Relaxed point defects in K2ZnSiTe4 (I-42m)

Each is one defect in a periodic cell, named by the atoms that it adds and removes. Nearby atoms may have rearranged, and its site needn't be the most stable one. Unless it was free, the lattice is the bulk crystal's, which may come from another functional.

Zn in place of one Te atom (K12Si6Te23Zn7, charge +1, atomic moments summing to 0.5 μB), loosely relaxed in r2SCAN+rVV10:
48
Lattice="4.2439 4.2439 10.3365 -4.2439 -4.2439 10.3365 8.4879 -8.4879 0" pbc="T T T"
Te 5.698 -5.61 1.618
Te 2.901 -2.801 1.631
Si 0.146 0.142 3.298
Zn 4.3 -4.228 3.462
Te 7.157 -7.04 5.025
Te 1.455 -1.336 5.027
Te 2.908 -5.582 5.308
Te 5.675 -2.826 5.274
Zn -0.034 -0.042 6.776
K 4.275 -8.439 6.91
K 0.048 -4.213 6.916
Si 4.299 -4.195 6.903
K 8.504 -4.165 6.906
K 4.323 0.011 6.902
Te 5.68 -5.6 8.516
Te 2.892 -2.805 8.511
Te 1.418 -7.075 8.723
Te -1.305 -1.304 8.777
Te 7.141 -1.343 8.766
Te 1.422 1.413 8.755
Zn 11.712 -5.249 9.821
K 4.283 -8.364 10.335
K 0.121 -4.21 10.332
Si 0.052 -8.444 10.352
Zn 4.262 -4.22 10.356
K 8.378 -4.204 10.404
K 4.289 -0.105 10.408
Si 0.046 0.042 10.44
Zn 5.039 -11.919 11.146
Te 7.108 -7.087 12.032
Te 1.406 -1.393 12.023
Te 2.892 -5.591 12.211
Te 5.648 -2.843 12.206
Te 11.289 -5.681 12.328
K 4.316 -8.505 13.782
K -0.018 -4.175 13.785
Si 4.275 -4.217 13.832
K 8.494 -4.177 13.84
K 4.313 0.006 13.837
Zn 0.038 0.019 13.872
Te 5.67 -5.624 15.434
Te 2.874 -2.822 15.437
Te -1.357 -1.359 15.703
Te 1.428 1.417 15.702
Zn 4.268 -4.232 17.255
Si 0.051 0.048 17.294
Te 7.134 -7.093 18.959
Te 1.385 -1.352 18.974

Zn in place of one Te atom (K12Si6Te23Zn7, charge +3, atomic moments summing to 0.5 μB), relaxed in r2SCAN+rVV10:
48
Lattice="4.2439 4.2439 10.3365 -4.2439 -4.2439 10.3365 8.4879 -8.4879 0" pbc="T T T"
Zn 1.083 -1.417 0.645
Te 5.64 -5.544 1.561
Te 2.98 -2.748 1.693
Si 8.683 -8.258 3.622
Zn 4.496 -4.415 3.619
Te 7.133 -6.961 5.118
Te 1.472 -1.327 5.136
Te 2.889 -5.574 5.312
Te 5.667 -2.786 5.288
Zn 8.443 -8.477 6.866
K 4.249 -8.399 6.922
K 0.031 -4.187 6.901
Si 4.289 -4.178 6.909
K 8.49 -4.083 6.913
K 4.286 0.038 6.884
Te 5.675 -5.575 8.505
Te 2.869 -2.797 8.479
Te 1.416 -6.995 8.673
Te 7.087 -1.238 8.717
Te 7.204 -9.723 8.818
Te 9.924 -7.022 8.791
Zn 11.551 -5.068 9.584
Si 0.041 -8.367 10.25
K 4.291 -8.272 10.341
Zn 4.256 -4.197 10.349
K 0.246 -4.114 10.321
K 4.185 -0.281 10.346
K 8.269 -4.105 10.353
Si 8.538 -8.366 10.5
Te 7.126 -6.969 12.055
Te 1.397 -1.305 12.091
Te 2.879 -5.555 12.2
Te 5.642 -2.799 12.186
Te 3.061 3.023 12.26
K 4.286 -8.382 13.805
Si 4.259 -4.166 13.806
K 0.053 -4.124 13.828
K 8.485 -4.137 13.816
K 4.316 0.036 13.828
Zn 8.503 -8.362 13.884
Te 5.653 -5.552 15.414
Te 2.861 -2.754 15.393
Te 7.095 -9.773 15.683
Te 9.922 -6.975 15.701
Si 8.433 -8.292 17.219
Zn 4.25 -4.151 17.195
Te 1.398 -1.361 18.753
Te 7.076 -6.96 18.895

Zn in place of one Te atom (K12Si6Te23Zn7, charge -1, atomic moments summing to 0.5 μB), relaxed in r2SCAN+rVV10:
48
Lattice="4.2439 4.2439 10.3365 -4.2439 -4.2439 10.3365 8.4879 -8.4879 0" pbc="T T T"
Te 5.658 -5.609 1.654
Te 2.882 -2.818 1.657
Zn 4.27 -4.215 3.491
Si -0.048 -0.078 3.523
Te 6.968 -7.145 5.12
Te 1.341 -1.546 5.143
Te 2.874 -5.604 5.302
Te 5.664 -2.841 5.35
K 8.724 -4.385 6.772
K 4.111 0.231 6.786
K 4.264 -8.531 6.893
Zn 8.465 -8.509 6.856
K -0.061 -4.238 6.903
Si 4.255 -4.232 6.925
Te 5.686 -5.593 8.523
Te 2.89 -2.797 8.516
Te 1.414 1.412 8.637
Te 7.096 -9.868 8.726
Te 1.421 -7.068 8.724
Te 7.141 -1.339 8.744
K 4.307 -8.459 10.327
Si 8.522 -8.448 10.264
K 0.026 -4.171 10.327
K 8.578 -4.187 10.296
Zn 4.333 -4.145 10.313
K 4.294 0.091 10.306
Si 0.04 -8.442 10.355
Zn 4.426 -12.509 10.533
Te 7.129 -7.009 11.817
Te 1.464 -1.356 11.821
Te 11.342 -5.629 12.123
Te 2.922 -5.549 12.123
Te 5.678 -2.815 12.211
Zn 5.57 -11.369 12.529
Zn 8.455 -8.505 13.66
K 4.03 -8.354 13.771
K 0.117 -4.464 13.79
K 8.526 -4.34 13.768
Si 4.27 -4.207 13.802
K 4.137 0.039 13.773
Te 6.757 -10.206 14.605
Te 5.646 -5.633 15.408
Te 2.848 -2.835 15.415
Te 1.227 1.225 15.608
Zn 4.263 -4.222 17.24
Si 8.35 -8.618 17.35
Te 7.148 -7.019 18.979
Te 1.439 -1.33 19.001

Zn in place of one K atom (K11Si6Te24Zn7, charge +1), relaxed in r2SCAN+rVV10:
48
Lattice="4.2439 4.2439 10.3365 -4.2439 -4.2439 10.3365 8.4879 -8.4879 0" pbc="T T T"
Si 4.411 -4.333 0.167
Te 2.959 -2.906 1.676
Te 5.686 -5.786 1.76
Si 0.007 -0.076 3.401
Zn 4.269 -4.364 3.513
Te 7.101 -7.168 5.02
Te 1.396 -1.482 5.012
Te 5.639 -2.872 5.3
Te 2.85 -5.684 5.37
K 8.521 -4.272 6.803
Zn -0.035 -0.127 6.821
K -0.016 -4.265 6.862
Si 4.173 -4.179 6.874
K 4.232 -0.031 6.866
K 4.343 -8.564 7.053
Te 5.676 -5.488 8.514
Te 2.781 -2.784 8.496
Te -1.449 -1.513 8.623
Te 9.781 -7.167 8.653
Te 7.257 -1.321 8.778
Te 1.753 -7.254 8.997
Si 8.355 -8.569 10.187
K -0.078 -4.33 10.29
K 8.584 -4.284 10.341
K 4.265 0.074 10.315
Zn 4.22 4.176 10.288
Zn 4.284 -6.731 10.357
Zn 4.232 -3.891 10.358
Te 6.806 -7.199 11.716
Te 1.288 -1.376 11.867
Te -2.871 -2.969 12.101
Te 2.848 2.772 12.146
Te 2.873 -5.488 12.219
Te 5.724 -2.804 12.196
K 4.213 -8.61 13.57
Zn -0.097 -0.143 13.745
K 8.506 -4.333 13.814
K -0.042 -4.233 13.787
Si 4.374 -4.192 13.848
K 4.2 -0.038 13.767
Te 5.708 -5.708 15.378
Te 2.935 -2.891 15.479
Te 1.29 1.291 15.506
Te -1.457 -1.471 15.57
Zn 4.377 -4.351 17.236
Si -0.056 -0.075 17.178
Te 7.09 -7.167 18.801
Te 1.38 -1.467 18.76

Zn in place of one K atom (K11Si6Te24Zn7, charge +2, atomic moments summing to 0.6 μB), relaxed in r2SCAN+rVV10:
48
Lattice="4.2439 4.2439 10.3365 -4.2439 -4.2439 10.3365 8.4879 -8.4879 0" pbc="T T T"
Te 2.958 -2.923 1.686
Te 5.669 -5.803 1.779
Si -0.018 -0.094 3.375
Zn 4.272 -4.354 3.528
Te 7.124 -7.157 5.009
Te 1.366 -1.476 5.01
Te 5.628 -2.864 5.308
Te 2.869 -5.691 5.372
K 8.524 -4.256 6.809
Zn -0.051 -0.111 6.832
K -0.005 -4.285 6.858
Si 4.173 -4.176 6.885
K 4.212 -0.031 6.864
K 4.374 -8.535 7.036
Te 5.685 -5.474 8.523
Te 2.778 -2.779 8.505
Te 9.777 -7.165 8.647
Te -1.432 -1.535 8.616
Te 7.334 -1.322 8.778
Te 1.795 -7.246 9.002
Si 8.354 -8.569 10.188
K -0.057 -4.353 10.285
K 4.269 0.045 10.315
Zn 4.195 4.117 10.284
Zn 4.286 -6.721 10.359
K 8.573 -4.3 10.355
Zn 4.231 -3.886 10.367
Si 0.21 -8.555 10.503
Te 6.795 -7.21 11.707
Te 1.253 -1.393 11.874
Te -2.937 -2.953 12.065
Te 2.827 2.744 12.133
Te 2.864 -5.487 12.222
Te 5.725 -2.798 12.202
K 4.194 -8.57 13.587
Zn 8.355 -8.608 13.733
K 8.494 -4.348 13.815
K -0.051 -4.22 13.788
Si 4.373 -4.194 13.843
K 4.184 -0.057 13.768
Te 5.708 -5.702 15.383
Te 9.775 -7.199 15.497
Te 2.943 -2.899 15.491
Te 7.008 -9.952 15.564
Zn 4.425 -4.312 17.238
Si -0.053 -0.087 17.153
Te 7.159 -7.133 18.813
Te 1.371 -1.473 18.76

Si in place of one Zn atom (K32Si17Te64Zn15, charge +2), relaxed in r2SCAN+rVV10:
128
Lattice="0 16.9758 0 -16.9758 0 0 -8.4879 8.4879 13.7821" pbc="T T T"
Si 0.001 -0.001 -0.001
Si -12.737 4.241 0.028
Si -4.235 12.741 0.031
K -4.414 16.972 0
Te -2.829 2.831 1.564
Te -11.346 2.855 1.639
Te -14.12 5.634 1.641
Te -5.606 5.609 1.596
Te -2.852 11.342 1.638
Te -11.365 11.367 1.594
Te -14.141 14.145 1.567
Te -5.631 14.12 1.644
Te -15.612 1.358 1.679
Te -1.357 15.617 1.681
Te -7.122 1.406 1.831
Te -9.874 7.103 1.837
Te -1.408 7.123 1.838
Te -15.571 9.858 1.832
Te -7.102 9.873 1.829
Te -9.857 15.571 1.84
Zn -4.236 4.232 3.428
K -16.988 4.289 3.442
K -8.482 4.259 3.446
K -12.718 8.495 3.445
K -4.265 8.491 3.446
K -16.959 12.683 3.444
Zn -12.738 12.732 3.43
K -8.487 12.712 3.446
K -12.686 16.967 3.443
K -4.293 16.995 3.442
Zn -12.729 4.25 3.466
Si -16.974 8.49 3.452
Si -8.485 8.489 3.451
Zn -4.259 12.708 3.466
Si -16.968 16.976 3.461
Si -8.485 16.978 3.452
Te -15.576 15.577 5.006
Te -18.365 18.367 5.007
Te -15.581 7.1 5.058
Te -7.101 7.101 5.082
Te -18.367 9.877 5.06
Te -9.873 9.876 5.08
Te -7.099 15.583 5.059
Te -9.873 18.37 5.06
Te -19.832 5.625 5.258
Te -11.341 5.637 5.29
Te -5.642 11.336 5.302
Te -14.124 11.354 5.267
Te -19.829 14.12 5.273
Te -11.352 14.12 5.259
Te -14.13 19.825 5.287
Te -5.624 19.832 5.267
Si -12.727 4.249 6.899
Si -4.237 4.243 6.881
K -16.968 4.276 6.896
K -21.187 8.474 6.879
Zn -16.976 8.485 6.888
K -12.754 8.499 6.879
Zn -8.491 8.486 6.89
Si -21.222 12.729 6.898
K -16.992 12.712 6.898
Si -12.733 12.737 6.88
K -8.504 12.764 6.879
Zn -16.97 16.967 6.876
K -12.7 16.985 6.897
Zn -8.488 16.973 6.888
K -4.263 16.962 6.895
K -8.479 21.198 6.879
Te -14.114 5.636 8.514
Te -5.637 5.641 8.495
Te -19.835 11.344 8.514
Te -11.334 11.334 8.493
Te -14.125 14.126 8.483
Te -5.633 14.119 8.512
Te -19.822 19.824 8.481
Te -11.343 19.837 8.515
Te -18.362 7.1 8.724
Te -15.589 9.879 8.715
Te -18.36 15.593 8.695
Te -9.879 15.591 8.724
Te -15.588 18.361 8.685
Te -7.097 18.361 8.716
Te -9.885 7.097 8.766
Te -7.091 9.886 8.753
K -21.174 8.516 10.33
Si -16.973 8.492 10.33
K -12.781 8.475 10.333
Si -8.484 8.493 10.302
Zn -21.226 12.731 10.345
K -16.976 12.746 10.331
Zn -12.741 12.731 10.308
K -8.461 12.778 10.33
K -21.206 16.979 10.33
Si -16.973 16.981 10.322
K -12.751 16.984 10.331
Si -8.486 16.979 10.33
Zn -21.211 21.208 10.309
K -16.97 21.201 10.33
Zn -12.735 21.222 10.346
K -8.502 21.171 10.333
Te -18.342 9.897 11.947
Te -24.056 15.609 11.945
Te -15.588 15.59 11.937
Te -9.894 18.346 11.946
Te -18.361 18.365 11.94
Te -15.605 24.058 11.943
Te -9.837 9.84 12.094
Te -14.117 11.339 12.141
Te -11.338 14.114 12.128
Te -22.611 19.836 12.14
Te -19.835 22.615 12.13
Te -24.113 24.112 12.091
Te -22.626 11.326 12.21
Te -19.852 14.104 12.175
Te -14.102 19.853 12.187
Te -11.324 22.628 12.204
Si -12.718 12.724 13.745
Si -21.226 21.233 13.746
K -21.043 8.489 13.778
K -16.977 12.745 13.779
K -8.487 12.91 13.779
K -21.209 16.976 13.779
Zn -16.976 16.971 13.775
K -12.735 16.969 13.779
Zn -8.489 16.974 13.781
K -8.49 21.052 13.78
K -16.982 21.219 13.779
Zn -16.977 25.46 13.78

One K vacancy (K31Si16Te64Zn16, charge -1), relaxed in r2SCAN+rVV10:
127
Lattice="0 16.9758 0 -16.9758 0 0 -8.4879 8.4879 13.7821" pbc="T T T"
Zn -16.973 8.497 0
Zn -8.489 8.49 0.002
K -12.715 16.968 0
Zn -8.49 16.973 0.002
Zn -0.012 16.955 -0.001
Te -2.882 2.837 1.58
Te -11.317 2.858 1.616
Te -14.092 5.647 1.58
Te -5.658 5.626 1.615
Te -11.334 11.346 1.613
Te -2.862 11.344 1.606
Te -14.109 14.116 1.607
Te -5.639 14.114 1.615
Te -15.555 1.33 1.796
Te -7.103 1.382 1.836
Te -9.873 7.106 1.84
Te -1.421 7.152 1.805
Te -15.588 9.903 1.838
Te -7.104 9.886 1.837
Te -9.867 15.574 1.84
Te -1.387 15.553 1.845
K -16.97 4.24 2.985
K -8.482 4.241 3.446
Zn -4.254 4.208 3.416
Zn -12.725 4.273 3.416
Si -17.014 8.514 3.424
K -12.745 8.489 3.441
K -4.254 8.491 3.443
K -16.969 12.727 3.444
Zn -12.727 12.733 3.447
Zn -4.247 12.723 3.446
Si -16.931 16.947 3.422
K -12.727 16.98 3.444
K -4.237 16.985 3.441
Si -8.49 8.497 3.457
K -8.481 12.728 3.49
Si -8.481 16.967 3.457
Te -15.624 7.092 5.009
Te -18.326 18.366 5.007
Te -7.1 7.11 5.07
Te -18.378 9.899 5.069
Te -9.882 9.881 5.073
Te -15.568 15.562 5.069
Te -7.093 15.582 5.076
Te -9.874 18.353 5.069
Te -19.841 5.629 5.23
Te -14.112 19.834 5.237
Te -11.338 5.64 5.277
Te -14.116 11.34 5.277
Te -5.641 11.355 5.295
Te -19.836 14.124 5.273
Te -11.333 14.105 5.292
Te -5.639 19.823 5.281
K -16.979 4.25 6.744
Si -12.733 4.232 6.866
K -8.491 4.249 6.889
Si -4.239 4.257 6.865
Zn -16.981 8.477 6.867
K -12.743 8.485 6.886
Zn -8.492 8.496 6.911
K -4.246 8.487 6.889
Si -21.216 12.742 6.906
K -16.979 12.736 6.889
Si -12.733 12.724 6.907
K -21.198 16.972 6.886
Zn -16.974 16.975 6.865
K -12.72 16.97 6.89
Zn -8.498 16.96 6.911
K -8.491 12.736 7.029
Te -14.131 5.617 8.48
Te -5.628 5.635 8.496
Te -19.818 11.335 8.496
Te -11.356 11.348 8.539
Te -14.134 14.127 8.499
Te -5.621 14.11 8.541
Te -19.814 19.843 8.474
Te -11.344 19.826 8.494
Te -18.369 7.095 8.71
Te -9.892 7.079 8.707
Te -15.597 9.87 8.71
Te -18.356 15.592 8.716
Te -15.585 18.367 8.704
Te -7.087 18.381 8.699
Te -7.144 9.89 8.766
Te -9.837 15.572 8.774
K -21.238 8.502 10.339
Si -16.983 8.483 10.328
K -12.745 8.487 10.328
K -16.971 12.728 10.337
K -21.214 16.988 10.328
Si -16.965 16.982 10.328
K -12.721 16.971 10.339
Zn -21.207 21.213 10.316
K -16.97 21.216 10.287
Zn -12.74 21.211 10.319
K -8.482 21.216 10.327
Si -8.531 8.466 10.356
Zn -21.213 12.69 10.356
Zn -12.746 12.759 10.357
Si -8.442 16.999 10.356
K -8.484 12.728 10.788
Te -18.366 9.869 11.948
Te -15.585 15.594 11.949
Te -18.356 18.37 11.943
Te -9.871 18.386 11.939
Te -24.078 24.053 11.938
Te -15.593 24.069 11.944
Te -9.914 9.822 11.98
Te -24.037 15.64 11.979
Te -22.579 11.323 12.196
Te -14.145 11.337 12.162
Te -19.808 14.121 12.154
Te -11.375 14.136 12.187
Te -22.594 19.834 12.158
Te -14.13 19.827 12.159
Te -19.822 22.61 12.153
Te -11.358 22.602 12.155
Si -21.2 12.733 13.777
K -16.98 12.736 13.78
Si -12.747 12.73 13.776
K -21.2 16.979 13.775
K -12.736 16.975 13.78
Si -21.208 21.222 13.773
K -16.978 21.225 13.779
Si -12.74 21.217 13.775
K -8.49 21.225 13.777
K -12.74 25.45 13.776
